Relaxed surfaces of Mn9Pt2B8 (Pbam)

Miller indices refer to the conventional cell with roughly a = 11.3 Å, b = 11.1 Å, c = 3.0 Å. A slab's termination, or an adsorbate's site, needn't be the most stable one. Unless it was free, the lattice is the bulk crystal's, which may come from another functional.

A (100) slab with B8Mn6Pt2 beyond the crystal's formula (B24Mn24Pt6), relaxed in r2SCAN:
54
Lattice="3.0073 0 0 0 11.0176 0 0 0 30.3638" pbc="T T F"
Pt 0 1.328 7.27
B 0 8.86 8.338
B 1.504 2.034 8.435
B 1.504 5.333 8.449
Mn 1.504 10.426 8.417
Mn 0 3.913 8.538
B 1.504 8.317 8.834
Mn 0 6.696 8.985
Mn 0 1.153 10.037
B 1.504 2.832 9.957
Mn 0 9.221 10.449
B 1.504 7.508 10.487
Mn 1.504 4.978 10.609
B 0 3.267 10.739
B 1.504 10.764 10.845
Pt 0 6.868 11.875
Mn 1.504 2.005 12.093
Mn 0 11.004 12.351
Mn 1.504 9 12.61
Pt 0 4.155 12.803
B 1.504 0.189 13.843
B 0 7.737 13.923
B 1.504 3.541 14.163
Mn 1.504 6.036 14.165
Mn 0 1.731 14.272
B 1.504 8.183 14.697
Mn 0 9.819 14.688
B 1.504 2.675 15.667
Mn 0 4.31 15.675
Mn 0 7.239 16.092
Mn 1.504 0.527 16.199
B 1.504 9.05 16.2
B 0 2.228 16.441
B 1.504 5.698 16.521
Pt 0 9.664 17.56
Mn 1.504 3.491 17.753
Mn 0 5.495 18.012
Mn 1.504 7.513 18.271
Pt 0 1.359 18.489
B 1.504 5.255 19.518
B 0 8.775 19.624
Mn 1.504 10.486 19.754
B 1.504 1.999 19.877
Mn 0 3.712 19.915
Mn 0 6.661 20.327
B 1.504 8.341 20.406
Mn 0 1.186 21.378
B 1.504 2.808 21.529
Mn 0 9.421 21.826
Mn 1.504 4.917 21.947
B 1.504 7.542 21.929
B 1.504 10.841 21.915
B 0 3.351 22.025
Pt 0 6.836 23.094

A (100) slab with B8Mn3Pt4 beyond the crystal's formula (B48Mn48Pt14), relaxed in r2SCAN:
110
Lattice="3.0073 0 0 0 22.0351 0 0 0 32.2059" pbc="T T F"
Pt 0 20.812 7.349
Pt 0 1.334 8.218
Pt 0 12.325 8.192
B 0 19.778 9.125
B 1.504 2.172 9.306
B 0 8.859 9.267
B 1.504 5.327 9.369
Mn 1.504 10.418 9.352
B 1.504 12.997 9.382
B 1.504 16.295 9.379
Mn 1.504 21.484 9.41
Mn 0 3.902 9.485
Mn 0 14.877 9.463
B 1.504 8.313 9.764
B 1.504 19.321 9.837
Mn 0 6.69 9.894
Mn 0 17.673 9.859
B 1.504 2.86 10.904
B 1.504 13.813 10.896
Mn 0 1.222 10.957
Mn 0 12.146 10.973
Mn 0 20.29 11.303
B 1.504 7.495 11.407
Mn 0 9.212 11.379
B 1.504 18.529 11.411
Mn 1.504 4.996 11.533
Mn 1.504 15.954 11.54
B 0 3.305 11.679
B 0 14.254 11.675
B 1.504 21.826 11.74
B 1.504 10.747 11.791
Pt 0 6.875 12.802
Pt 0 17.868 12.767
Mn 1.504 2.022 13.021
Mn 1.504 13.002 13.031
Mn 0 0 13.249
Mn 0 10.995 13.294
Mn 1.504 8.997 13.546
Mn 1.504 20.022 13.486
Pt 0 4.175 13.731
Pt 0 15.146 13.741
B 1.504 0.199 14.738
B 1.504 11.203 14.783
B 0 18.748 14.81
B 0 7.738 14.854
B 1.504 3.547 15.081
Mn 1.504 6.04 15.094
B 1.504 14.549 15.107
Mn 1.504 17.046 15.077
Mn 0 1.737 15.184
Mn 0 12.745 15.217
B 1.504 8.182 15.628
Mn 0 9.816 15.627
B 1.504 19.2 15.581
Mn 0 20.837 15.574
B 1.504 2.677 16.581
Mn 0 4.311 16.597
B 1.504 13.688 16.619
Mn 0 15.325 16.611
Mn 0 7.236 17.02
Mn 0 18.264 16.988
Mn 1.504 0.529 17.096
B 1.504 9.046 17.132
Mn 1.504 11.539 17.142
B 1.504 20.067 17.089
B 0 2.229 17.353
B 1.504 5.694 17.445
B 0 13.24 17.392
B 1.504 16.725 17.444
Pt 0 20.693 18.443
Pt 0 9.645 18.494
Mn 1.504 3.486 18.669
Mn 1.504 14.516 18.708
Mn 0 5.484 18.935
Mn 0 16.527 18.933
Mn 1.504 7.495 19.2
Mn 1.504 18.546 19.157
Pt 0 1.36 19.395
Pt 0 12.366 19.444
B 1.504 5.236 20.437
B 1.504 16.318 20.443
B 0 19.828 20.499
B 0 8.748 20.557
Mn 1.504 21.516 20.65
Mn 1.504 10.452 20.688
B 1.504 1.98 20.793
Mn 0 3.695 20.835
B 1.504 13.025 20.798
Mn 0 14.786 20.892
Mn 0 17.749 21.225
Mn 0 6.636 21.254
B 1.504 8.307 21.335
B 1.504 19.383 21.275
Mn 0 1.171 22.3
B 1.504 2.79 22.444
Mn 0 12.174 22.356
B 1.504 13.823 22.366
Mn 0 20.421 22.694
B 1.504 7.493 22.85
Mn 0 9.376 22.767
B 1.504 10.797 22.846
Mn 1.504 15.986 22.781
B 1.504 21.843 22.817
B 0 3.333 22.944
Mn 1.504 4.895 22.868
B 1.504 18.697 22.873
B 0 14.284 23.075
Pt 0 6.807 24.029
Pt 0 17.87 23.969
Pt 0 15.32 24.848

A (100) slab with B8Mn5Pt4 beyond the crystal's formula (B48Mn50Pt14), relaxed in r2SCAN:
112
Lattice="3.0073 0 0 0 22.0351 0 0 0 32.2059" pbc="T T F"
Pt 0 20.64 7.326
Mn 1.504 18.498 7.789
Pt 0 1.303 8.173
Pt 0 12.336 8.174
B 0 19.722 9.198
B 1.504 2.114 9.298
B 0 8.85 9.252
Mn 1.504 10.413 9.329
B 1.504 13.034 9.341
B 1.504 16.428 9.313
B 1.504 5.307 9.362
Mn 0 14.945 9.391
Mn 1.504 21.493 9.412
Mn 0 3.886 9.481
B 1.504 8.304 9.75
Mn 0 6.678 9.888
Mn 0 17.693 9.96
B 1.504 19.346 9.976
B 1.504 13.848 10.849
B 1.504 2.849 10.883
Mn 0 12.156 10.946
Mn 0 1.209 10.951
B 1.504 7.49 11.398
Mn 0 9.207 11.363
Mn 0 20.315 11.351
Mn 1.504 4.98 11.526
Mn 1.504 15.976 11.513
B 1.504 18.528 11.5
B 0 14.275 11.631
B 0 3.289 11.67
B 1.504 10.754 11.753
B 1.504 21.85 11.763
Pt 0 6.867 12.794
Pt 0 17.859 12.825
Mn 1.504 2.02 13.017
Mn 1.504 13.013 12.994
Mn 0 0.006 13.271
Mn 0 10.998 13.263
Mn 1.504 8.995 13.529
Mn 1.504 20.03 13.523
Pt 0 4.166 13.73
Pt 0 15.149 13.719
B 1.504 0.204 14.761
B 0 7.733 14.845
B 1.504 11.204 14.753
B 0 18.753 14.844
B 1.504 3.552 15.091
Mn 1.504 6.037 15.092
B 1.504 14.557 15.082
Mn 1.504 17.049 15.099
Mn 0 1.743 15.199
Mn 0 12.75 15.182
B 1.504 8.181 15.617
Mn 0 9.814 15.606
B 1.504 19.206 15.612
Mn 0 20.846 15.604
B 1.504 2.682 16.594
Mn 0 4.315 16.606
B 1.504 13.688 16.587
Mn 0 15.327 16.595
Mn 0 7.24 17.018
Mn 0 18.271 17.012
Mn 1.504 0.535 17.119
B 1.504 9.051 17.12
Mn 1.504 11.534 17.1
B 1.504 20.075 17.119
B 0 2.234 17.368
B 0 13.235 17.354
B 1.504 16.723 17.443
B 1.504 5.702 17.454
Pt 0 9.644 18.485
Pt 0 20.69 18.476
Mn 1.504 3.49 18.683
Mn 1.504 14.519 18.676
Mn 0 5.492 18.945
Mn 0 16.529 18.932
Mn 1.504 7.508 19.209
Mn 1.504 18.544 19.191
Pt 0 1.358 19.415
Pt 0 12.351 19.377
B 1.504 16.34 20.441
B 1.504 5.247 20.454
B 0 19.815 20.538
B 0 8.768 20.573
Mn 1.504 10.468 20.691
B 1.504 13.019 20.702
Mn 1.504 21.507 20.681
B 1.504 1.982 20.812
Mn 0 3.702 20.846
Mn 0 14.804 20.851
Mn 0 6.65 21.26
Mn 0 17.733 21.254
B 1.504 19.375 21.325
B 1.504 8.341 21.354
Mn 0 12.185 22.241
B 1.504 13.837 22.226
Mn 0 1.17 22.32
B 1.504 2.797 22.459
Mn 0 20.412 22.727
Mn 0 9.437 22.812
Mn 1.504 15.983 22.792
B 1.504 21.834 22.846
Mn 1.504 4.907 22.88
B 1.504 7.528 22.863
B 1.504 10.92 22.891
B 1.504 18.639 22.909
B 0 3.342 22.957
B 0 14.212 23.004
Pt 0 6.831 24.031
Pt 0 17.827 24.032
Mn 1.504 12.987 24.413
Pt 0 15.128 24.877

A (100) slab with B6Mn3Pt2 beyond the crystal's formula (B46Mn48Pt12), relaxed in r2SCAN:
106
Lattice="6.0145 0 0 0 11.0176 0 0 0 30.3638" pbc="T T F"
Pt 0.004 1.304 7.265
Pt 3.003 1.304 7.265
B 0.005 8.896 8.349
B 3.002 8.896 8.349
B 4.511 5.331 8.432
B 1.504 1.977 8.46
B 4.511 1.957 8.47
Mn 3.065 3.83 8.491
Mn 5.957 3.83 8.491
Mn 1.504 10.43 8.453
Mn 4.511 10.446 8.459
B 1.504 8.299 8.822
B 4.511 8.355 8.862
Mn 3.09 6.745 8.996
Mn 5.931 6.745 8.996
B 1.504 2.853 9.936
B 4.511 2.811 9.983
Mn 0.006 1.153 10.055
Mn 3.002 1.153 10.055
B 1.504 7.44 10.427
Mn 1.504 4.997 10.547
B 4.511 7.54 10.532
Mn 0.006 9.224 10.459
Mn 3.001 9.224 10.459
Mn 4.511 4.981 10.579
B 0.001 3.274 10.735
B 3.006 3.274 10.735
B 1.504 10.756 10.869
B 4.511 10.764 10.864
Pt 0.012 6.873 11.878
Pt 2.995 6.873 11.878
Mn 1.504 2.012 12.089
Mn 4.511 2.007 12.107
Mn 0 11.007 12.366
Mn 3.007 11.007 12.366
Mn 1.504 9.006 12.615
Mn 4.511 9.002 12.618
Pt 0.005 4.165 12.792
Pt 3.002 4.165 12.792
B 1.504 0.198 13.852
B 4.511 0.197 13.855
B 0 7.744 13.926
B 3.007 7.744 13.926
B 4.511 3.545 14.147
B 1.504 3.548 14.156
Mn 1.504 6.044 14.168
Mn 4.511 6.044 14.163
Mn 3.009 1.741 14.274
Mn 6.013 1.741 14.274
B 1.504 8.19 14.701
B 4.511 8.192 14.703
Mn 0.001 9.824 14.698
Mn 3.007 9.824 14.698
B 1.504 2.682 15.663
B 4.511 2.683 15.661
Mn 0.001 4.315 15.666
Mn 3.007 4.315 15.666
Mn 3.009 7.25 16.09
Mn 6.013 7.25 16.09
Mn 1.504 0.535 16.195
Mn 4.511 0.535 16.201
B 1.504 9.057 16.208
B 4.511 9.054 16.217
B 0 2.235 16.438
B 3.007 2.235 16.438
B 1.504 5.707 16.512
B 4.511 5.705 16.509
Pt 0.005 9.673 17.572
Pt 3.002 9.673 17.572
Mn 1.504 3.497 17.749
Mn 4.511 3.492 17.746
Mn 0 5.498 17.998
Mn 3.007 5.498 17.998
Mn 1.504 7.52 18.275
Mn 4.511 7.515 18.257
Pt 0.012 1.363 18.486
Pt 2.995 1.363 18.486
B 1.504 5.247 19.496
B 4.511 5.255 19.5
B 0.001 8.783 19.629
B 3.006 8.783 19.629
B 4.511 2.031 19.831
Mn 1.504 10.505 19.817
Mn 4.511 10.489 19.785
B 1.504 1.93 19.936
Mn 0.006 3.715 19.905
Mn 3.001 3.715 19.905
Mn 0.006 6.662 20.309
Mn 3.002 6.662 20.309
B 4.511 8.319 20.381
B 1.504 8.361 20.428
Mn 3.09 1.237 21.367
Mn 5.931 1.237 21.367
B 1.504 2.789 21.542
B 4.511 2.846 21.502
Mn 1.504 4.921 21.912
Mn 4.511 4.936 21.905
B 1.504 7.485 21.904
B 4.511 7.465 21.894
Mn 3.065 9.338 21.873
Mn 5.957 9.338 21.873
B 4.511 10.84 21.931
B 0.005 3.387 22.015
B 3.002 3.387 22.015
Pt 0.004 6.812 23.099
Pt 3.003 6.812 23.099

A (100) slab with B8Mn5Pt2 beyond the crystal's formula (B48Mn50Pt12), relaxed in r2SCAN:
110
Lattice="3.0073 0 0 0 22.0351 0 0 0 30.7765" pbc="T T F"
Mn 1.504 18.519 7.174
Pt 0 1.342 7.458
Pt 0 12.346 7.469
B 0 19.707 8.44
B 0 8.864 8.539
B 1.504 2.046 8.626
B 1.504 5.343 8.648
Mn 1.504 10.429 8.624
B 1.504 13.057 8.631
B 1.504 16.428 8.641
Mn 1.504 21.445 8.6
Mn 0 3.924 8.73
Mn 0 14.952 8.709
B 1.504 8.318 9.029
Mn 0 6.703 9.19
B 1.504 19.361 9.241
Mn 0 17.702 9.271
B 1.504 13.855 10.148
Mn 0 1.162 10.221
B 1.504 2.84 10.151
Mn 0 12.166 10.238
Mn 0 20.292 10.61
B 1.504 7.512 10.689
Mn 0 9.217 10.65
Mn 1.504 4.983 10.808
Mn 1.504 15.981 10.82
B 1.504 18.523 10.784
B 0 3.271 10.935
B 0 14.278 10.933
B 1.504 10.763 11.041
B 1.504 21.83 11.048
Pt 0 6.868 12.078
Pt 0 17.865 12.118
Mn 1.504 2.004 12.286
Mn 1.504 13.017 12.289
Mn 0 22.024 12.546
Mn 0 11.002 12.553
Mn 1.504 8.998 12.812
Mn 1.504 20.023 12.812
Pt 0 4.153 13.002
Pt 0 15.155 13.018
B 1.504 0.189 14.039
B 1.504 11.205 14.043
B 0 7.73 14.124
B 0 18.751 14.139
B 1.504 3.54 14.362
Mn 1.504 6.031 14.367
B 1.504 14.554 14.376
Mn 1.504 17.047 14.393
Mn 0 1.73 14.473
Mn 0 12.751 14.476
B 1.504 8.177 14.897
Mn 0 9.813 14.889
B 1.504 19.203 14.906
Mn 0 20.838 14.894
B 1.504 2.673 15.867
Mn 0 4.307 15.878
B 1.504 13.689 15.882
Mn 0 15.326 15.892
Mn 0 7.235 16.294
Mn 0 18.264 16.31
Mn 1.504 0.527 16.402
B 1.504 9.041 16.402
Mn 1.504 11.534 16.389
B 1.504 20.071 16.412
B 0 2.227 16.642
B 0 13.236 16.647
B 1.504 5.695 16.727
B 1.504 16.717 16.744
Pt 0 9.646 17.761
Pt 0 20.679 17.771
Mn 1.504 3.488 17.956
Mn 1.504 14.514 17.972
Mn 0 5.49 18.218
Mn 0 16.516 18.236
Mn 1.504 7.506 18.482
Mn 1.504 18.532 18.494
Pt 0 1.358 18.689
Pt 0 12.355 18.668
B 1.504 5.251 19.729
B 1.504 16.323 19.735
B 0 8.766 19.842
B 0 19.799 19.842
Mn 1.504 10.469 19.96
B 1.504 13.016 19.998
Mn 1.504 21.511 19.964
B 1.504 2 20.081
Mn 0 3.705 20.12
Mn 0 14.784 20.172
Mn 0 6.653 20.534
B 1.504 8.342 20.626
Mn 0 17.691 20.559
B 1.504 19.369 20.626
Mn 0 12.191 21.512
B 1.504 13.852 21.541
Mn 0 1.195 21.578
B 1.504 2.806 21.742
Mn 0 20.453 22.045
Mn 1.504 4.917 22.147
B 1.504 7.541 22.142
Mn 0 9.439 22.069
B 1.504 10.916 22.14
B 1.504 21.872 22.125
B 0 3.353 22.232
Mn 1.504 15.938 22.182
B 1.504 18.577 22.152
B 0 14.197 22.342
Pt 0 6.833 23.305
Pt 0 17.872 23.32
Mn 1.504 13.009 23.608

A (100) slab with B8Mn6Pt4 beyond the crystal's formula (B24Mn24Pt8), relaxed in r2SCAN:
56
Lattice="3.0073 0 0 0 11.0176 0 0 0 32.2059" pbc="T T F"
Pt 0 9.776 7.351
Pt 0 1.31 8.224
B 0 8.752 9.13
B 1.504 2.134 9.325
B 1.504 5.274 9.375
Mn 1.504 10.451 9.419
Mn 0 3.853 9.496
B 1.504 8.292 9.84
Mn 0 6.648 9.854
B 1.504 2.826 10.921
Mn 0 1.196 10.971
Mn 0 9.257 11.312
B 1.504 7.489 11.408
Mn 1.504 4.959 11.544
B 0 3.276 11.694
B 1.504 10.789 11.758
Pt 0 6.861 12.779
Mn 1.504 2.005 13.037
Mn 0 11.009 13.267
Mn 1.504 9.003 13.502
Pt 0 4.15 13.748
B 1.504 0.197 14.755
B 0 7.734 14.823
B 1.504 3.539 15.105
Mn 1.504 6.035 15.087
Mn 0 1.735 15.207
B 1.504 8.183 15.594
Mn 0 9.819 15.592
B 1.504 2.674 16.611
Mn 0 4.311 16.613
Mn 0 7.244 16.998
Mn 1.504 0.526 17.118
B 1.504 9.048 17.101
B 0 2.226 17.383
B 1.504 5.706 17.45
Pt 0 9.659 18.457
Mn 1.504 3.495 18.704
Mn 0 5.5 18.938
Mn 1.504 7.514 19.168
Pt 0 1.353 19.427
B 1.504 5.281 20.446
B 0 8.785 20.511
Mn 1.504 10.468 20.661
B 1.504 1.981 20.797
Mn 0 3.749 20.893
Mn 0 6.706 21.234
B 1.504 8.336 21.284
Mn 0 1.14 22.351
B 1.504 2.783 22.365
Mn 0 9.362 22.709
Mn 1.504 4.942 22.786
B 1.504 10.782 22.831
B 1.504 7.644 22.88
B 0 3.243 23.075
Pt 0 6.82 23.981
Pt 0 4.267 24.854

A (100) slab with B4Mn2Pt2 beyond the crystal's formula (B36Mn38Pt10, net moment 5.4 μB), relaxed in r2SCAN:
84
Lattice="3.0073 0 0 0 22.0351 0 0 0 29.4607" pbc="T T F"
Mn 0 20.202 7.191
B 1.504 18.665 7.505
B 1.504 21.598 7.803
Mn 1.504 1.998 8.65
Pt 0 17.833 8.613
Mn 0 22.006 9.085
Mn 1.504 20.011 9.428
Pt 0 4.064 9.547
Pt 0 15.22 9.616
B 1.504 0.176 10.633
B 0 7.637 10.711
B 1.504 14.393 10.746
B 0 18.759 10.666
Mn 1.504 6.072 10.759
B 1.504 11.214 10.816
B 1.504 3.684 10.893
Mn 0 12.639 10.948
Mn 1.504 17.048 10.884
Mn 0 1.713 10.969
B 1.504 8.196 11.205
Mn 0 9.835 11.33
B 1.504 19.188 11.447
Mn 0 20.851 11.442
B 1.504 13.671 12.346
B 1.504 2.73 12.351
Mn 0 4.389 12.423
Mn 0 15.302 12.401
Mn 0 7.303 12.821
B 1.504 9.028 12.842
Mn 0 18.24 12.81
Mn 1.504 0.564 12.929
B 1.504 20.049 12.949
Mn 1.504 11.533 12.976
B 0 2.282 13.132
B 0 13.226 13.132
B 1.504 5.781 13.246
B 1.504 16.701 13.231
Pt 0 9.636 14.256
Pt 0 20.707 14.282
Mn 1.504 3.504 14.472
Mn 1.504 14.51 14.474
Mn 0 5.509 14.73
Mn 0 16.526 14.73
Mn 1.504 7.513 14.989
Mn 1.504 18.543 14.987
Pt 0 1.381 15.205
Pt 0 12.345 15.178
B 1.504 5.236 16.215
B 1.504 16.351 16.229
B 0 8.736 16.329
B 0 19.827 16.329
Mn 1.504 10.453 16.532
B 1.504 13.004 16.512
Mn 1.504 21.52 16.485
B 1.504 1.989 16.619
Mn 0 3.714 16.64
Mn 0 14.813 16.651
Mn 0 6.629 17.038
B 1.504 8.288 17.11
Mn 0 17.751 17.06
B 1.504 19.382 17.115
Mn 0 12.202 18.019
B 1.504 13.865 18.014
Mn 0 1.183 18.13
B 1.504 2.822 18.256
Mn 0 9.305 18.492
Mn 0 20.414 18.512
B 1.504 7.334 18.568
Mn 1.504 16.005 18.577
B 1.504 21.839 18.644
B 0 3.38 18.749
Mn 1.504 4.946 18.701
B 1.504 18.66 18.715
B 1.504 10.842 18.828
B 0 14.294 18.795
Pt 0 17.833 19.845
Pt 0 6.954 19.914
Mn 1.504 13.042 20.032
Mn 0 11.047 20.376
Mn 1.504 9.019 20.811
Pt 0 15.22 20.847
B 1.504 11.454 21.657
B 1.504 14.388 21.956
Mn 0 12.851 22.269

A (100) slab with B8Mn8Pt4 beyond the crystal's formula (B24Mn26Pt8), relaxed in r2SCAN:
58
Lattice="3.0073 0 0 0 11.0176 0 0 0 32.2059" pbc="T T F"
Pt 0 9.606 7.313
Mn 1.504 7.465 7.781
Pt 0 1.291 8.157
B 0 8.691 9.189
B 1.504 2.098 9.281
B 1.504 5.389 9.305
Mn 0 3.905 9.404
Mn 1.504 10.462 9.4
Mn 0 6.66 9.95
B 1.504 8.315 9.967
B 1.504 2.848 10.848
Mn 0 1.192 10.94
Mn 0 9.286 11.344
Mn 1.504 4.963 11.51
B 1.504 7.494 11.49
B 0 3.281 11.636
B 1.504 10.825 11.749
Pt 0 6.843 12.826
Mn 1.504 2.014 12.995
Mn 0 0.001 13.262
Mn 1.504 9.008 13.521
Pt 0 4.143 13.724
B 1.504 0.202 14.75
B 0 7.733 14.847
B 1.504 3.549 15.086
Mn 1.504 6.034 15.105
Mn 0 1.747 15.187
B 1.504 8.188 15.614
Mn 0 9.824 15.601
B 1.504 2.679 16.592
Mn 0 4.316 16.604
Mn 0 7.256 17.018
Mn 1.504 0.525 17.101
B 1.504 9.058 17.119
B 0 2.224 17.359
B 1.504 5.711 17.456
Pt 0 9.652 18.482
Mn 1.504 3.5 18.685
Mn 0 5.51 18.944
Mn 1.504 7.523 19.211
Pt 0 1.334 19.38
B 1.504 5.316 20.457
B 0 8.79 20.57
B 1.504 1.986 20.715
Mn 1.504 10.473 20.696
Mn 0 3.778 20.861
Mn 0 6.701 21.266
B 1.504 8.357 21.358
B 1.504 2.807 22.238
Mn 0 1.152 22.255
Mn 1.504 4.953 22.805
Mn 0 9.414 22.802
B 1.504 7.607 22.924
B 1.504 10.899 22.901
B 0 3.182 23.016
Pt 0 6.8 24.049
Mn 1.504 1.956 24.424
Pt 0 4.097 24.892

A (100) slab with B8Mn5Pt6 beyond the crystal's formula (B48Mn50Pt16), relaxed in r2SCAN:
114
Lattice="3.0073 0 0 0 22.0351 0 0 0 32.2059" pbc="T T F"
Pt 0 9.775 7.339
Pt 0 20.63 7.325
Mn 1.504 18.493 7.783
Pt 0 1.284 8.176
Pt 0 12.336 8.202
B 0 8.746 9.118
B 0 19.715 9.197
B 1.504 2.074 9.318
B 1.504 13.175 9.289
B 1.504 16.415 9.316
B 1.504 5.255 9.366
Mn 1.504 10.452 9.4
Mn 0 14.931 9.42
Mn 1.504 21.481 9.42
Mn 0 3.838 9.489
Mn 0 6.637 9.846
B 1.504 8.286 9.829
Mn 0 17.684 9.951
B 1.504 19.337 9.976
B 1.504 2.817 10.899
Mn 0 12.224 10.946
B 1.504 13.876 10.874
Mn 0 1.187 10.962
Mn 0 9.258 11.298
B 1.504 7.486 11.398
Mn 0 20.303 11.358
Mn 1.504 4.945 11.535
Mn 1.504 15.995 11.519
B 1.504 18.511 11.495
B 0 3.263 11.684
B 1.504 10.799 11.727
B 0 14.314 11.651
B 1.504 21.832 11.782
Pt 0 6.853 12.768
Pt 0 17.869 12.832
Mn 1.504 2.003 13.031
Mn 1.504 13.033 13.001
Mn 0 11.012 13.241
Mn 0 -0.002 13.287
Mn 1.504 9.002 13.486
Mn 1.504 20.028 13.534
Pt 0 4.142 13.745
Pt 0 15.171 13.728
B 1.504 11.215 14.729
B 1.504 0.202 14.775
B 0 7.729 14.813
B 0 18.757 14.854
B 1.504 3.545 15.112
Mn 1.504 6.032 15.084
B 1.504 14.564 15.081
Mn 1.504 17.055 15.106
Mn 0 1.742 15.219
Mn 0 12.758 15.174
B 1.504 8.181 15.584
Mn 0 9.817 15.573
B 1.504 19.208 15.622
Mn 0 20.846 15.618
B 1.504 2.679 16.622
Mn 0 4.315 16.619
B 1.504 13.692 16.582
Mn 0 15.33 16.598
Mn 0 7.249 16.995
Mn 0 18.269 17.02
Mn 1.504 0.532 17.139
B 1.504 9.051 17.09
Mn 1.504 11.538 17.08
B 1.504 20.075 17.127
B 0 13.237 17.346
B 0 2.231 17.395
B 1.504 16.722 17.449
B 1.504 5.713 17.456
Pt 0 9.657 18.448
Pt 0 20.674 18.488
Mn 1.504 3.498 18.715
Mn 1.504 14.515 18.673
Mn 0 5.507 18.945
Mn 0 16.521 18.935
Mn 1.504 7.525 19.177
Mn 1.504 18.529 19.2
Pt 0 1.351 19.445
Pt 0 12.354 19.364
B 1.504 16.322 20.441
B 1.504 5.293 20.46
B 0 8.804 20.528
B 0 19.791 20.547
Mn 1.504 10.482 20.664
B 1.504 12.998 20.702
Mn 1.504 21.476 20.691
B 1.504 1.983 20.813
Mn 0 3.756 20.901
Mn 0 14.788 20.851
Mn 0 6.718 21.239
B 1.504 8.366 21.305
Mn 0 17.711 21.262
B 1.504 19.345 21.331
Mn 0 12.167 22.242
B 1.504 13.818 22.226
Mn 0 1.137 22.372
B 1.504 2.789 22.377
Mn 0 20.37 22.741
Mn 1.504 4.955 22.795
Mn 0 9.416 22.761
Mn 1.504 15.961 22.795
B 1.504 7.666 22.891
B 1.504 10.898 22.871
B 1.504 18.6 22.91
B 1.504 21.79 22.858
B 0 14.192 23.007
B 0 3.252 23.085
Pt 0 6.839 23.988
Pt 0 17.799 24.043
Mn 1.504 12.966 24.415
Pt 0 4.285 24.861
Pt 0 15.102 24.884

A (100) slab with Pt2 beyond the crystal's formula (B32Mn36Pt10, net moment 4.5 μB), relaxed in r2SCAN:
78
Lattice="3.0073 0 0 0 22.0351 0 0 0 26.5376" pbc="T T F"
Mn 1.504 2.245 7.139
Mn 0 0.012 7.34
Pt 0 17.72 7.305
Mn 1.504 19.856 7.646
Pt 0 4.207 8.087
Pt 0 15.099 8.218
B 1.504 0.229 9.014
B 0 18.759 9.131
Mn 1.504 6.138 9.344
B 0 7.685 9.299
Mn 0 1.748 9.416
B 1.504 3.741 9.411
B 1.504 14.328 9.362
Mn 1.504 16.991 9.413
B 1.504 11.193 9.459
Mn 0 12.6 9.597
B 1.504 8.242 9.798
Mn 0 20.872 9.822
B 1.504 19.195 9.878
Mn 0 9.835 9.988
B 1.504 2.745 10.831
Mn 0 4.407 10.936
B 1.504 13.639 10.97
Mn 0 15.272 10.99
Mn 0 18.237 11.301
Mn 1.504 0.57 11.354
Mn 0 7.336 11.408
B 1.504 20.085 11.358
B 1.504 9.038 11.469
B 0 2.282 11.597
Mn 1.504 11.52 11.625
B 1.504 5.793 11.791
B 0 13.206 11.767
B 1.504 16.711 11.761
Pt 0 20.706 12.705
Pt 0 9.644 12.896
Mn 1.504 3.508 12.964
Mn 1.504 14.497 13.08
Mn 0 5.509 13.269
Mn 0 16.526 13.269
Mn 1.504 18.555 13.458
Pt 0 1.373 13.642
Mn 1.504 7.51 13.574
Pt 0 12.347 13.832
B 1.504 5.224 14.746
B 1.504 16.342 14.777
B 0 19.846 14.771
B 0 8.736 14.94
Mn 1.504 21.533 14.912
B 1.504 1.979 15.068
Mn 0 3.682 15.13
Mn 1.504 10.447 15.184
B 1.504 12.967 15.18
Mn 0 14.816 15.236
Mn 0 17.781 15.547
Mn 0 6.61 15.601
B 1.504 19.414 15.567
B 1.504 8.272 15.707
Mn 0 1.182 16.549
B 1.504 2.776 16.74
Mn 0 12.181 16.716
B 1.504 13.858 16.66
Mn 0 20.452 16.941
B 1.504 7.277 17.126
Mn 0 9.27 17.122
Mn 1.504 16.062 17.124
B 1.504 21.86 17.078
B 0 3.332 17.238
Mn 1.504 4.88 17.193
B 1.504 18.724 17.176
B 0 14.293 17.406
B 1.504 10.788 17.523
Pt 0 17.953 18.32
Pt 0 6.811 18.451
Mn 1.504 13.197 18.891
Mn 0 11.006 19.198
Pt 0 15.333 19.233
Mn 1.504 8.772 19.399
